Relaxed structures from a DFT study of the gas-phase protolysis WCl6 + (CH3)2NNH2 → W(CH3N(CH3)NH)Cl5 + HCl

They can include metastable forms and fragments. Learned potentials proposed many of the starting structures.

A free molecule (2 C, 5 Cl, 7 H, 2 N and 1 W atoms, singlet), relaxed in ωB97X-D3(BJ):
17
pbc="F F F"
W 1.552 0.165 0.444
C -1.591 -0.505 0.781
H -1.388 -0.13 1.787
H -2.595 -0.199 0.451
H -1.508 -1.601 0.777
N -0.589 0.034 -0.157
C -0.95 -0.21 -1.565
H -0.297 0.376 -2.216
H -0.81 -1.279 -1.774
H -2.003 0.072 -1.721
N 0.007 1.222 0.155
H -0.43 2.134 0.151
Cl 3.754 -0.293 0.99
Cl 1.375 -2.165 0.104
Cl 0.989 -0.261 2.642
Cl 2.195 0.292 -1.768
Cl 2.288 2.349 0.919
